Relaxed structures from a DFT study of gaseous AlMe(OMe)2; name: dimethoxo(methyl)aluminium

They can include metastable forms and fragments. An ion may have rearranged or come apart. Learned potentials proposed many of the starting structures.

The neutral form of AlMe(OMe)2 (1 Al, 3 C, 9 H and 2 O atoms, singlet), relaxed in ωB97X-D3(BJ):
15
pbc="F F F"
Al 0.186 -0.36 0.246
C 1.675 -0.446 1.483
H 2.598 -0.045 1.032
H 1.475 0.155 2.386
H 1.875 -1.48 1.806
C 0.269 2.372 -0.462
O -0.268 1.075 -0.536
H 0.599 2.709 -1.46
H -0.495 3.084 -0.101
H 1.138 2.435 0.221
C -1.846 -1.898 -0.952
O -0.734 -1.734 -0.104
H -2.713 -2.265 -0.375
H -2.138 -0.956 -1.45
H -1.621 -2.645 -1.734

The cation of AlMe(OMe)2 (1 Al, 3 C, 9 H and 2 O atoms, charge +1, doublet), relaxed in ωB97X-D3(BJ):
15
pbc="F F F"
Al 0.524 -0.213 0.419
C 1.784 -0.733 1.749
H 2.376 0.126 2.098
H 1.272 -1.177 2.619
H 2.476 -1.493 1.35
C 0.039 2.389 -0.857
O -0.088 1.021 -0.486
H 0.219 2.454 -1.94
H -0.898 2.914 -0.619
H 0.87 2.873 -0.322
C -1.759 -1.569 -0.816
O -0.557 -1.658 -0.182
H -2.465 -2.257 -0.285
H -2.138 -0.547 -0.948
H -1.656 -2.13 -1.781

The anion of AlMe(OMe)2 (1 Al, 3 C, 9 H and 2 O atoms, charge -1, doublet), relaxed in ωB97X-D3(BJ):
15
pbc="F F F"
Al 0.423 0.02 0.851
C 2.334 -0.159 1.371
H 2.958 -0.273 0.463
H 2.694 0.731 1.917
H 2.504 -1.042 2.011
C -0.91 1.874 -0.8
O 0.239 1.485 -0.125
H -0.861 2.95 -1.074
H -1.06 1.31 -1.747
H -1.834 1.739 -0.196
C -1.323 -1.727 -0.543
O -0.069 -1.433 -0.029
H -2.153 -1.339 0.088
H -1.473 -1.31 -1.563
H -1.47 -2.826 -0.623
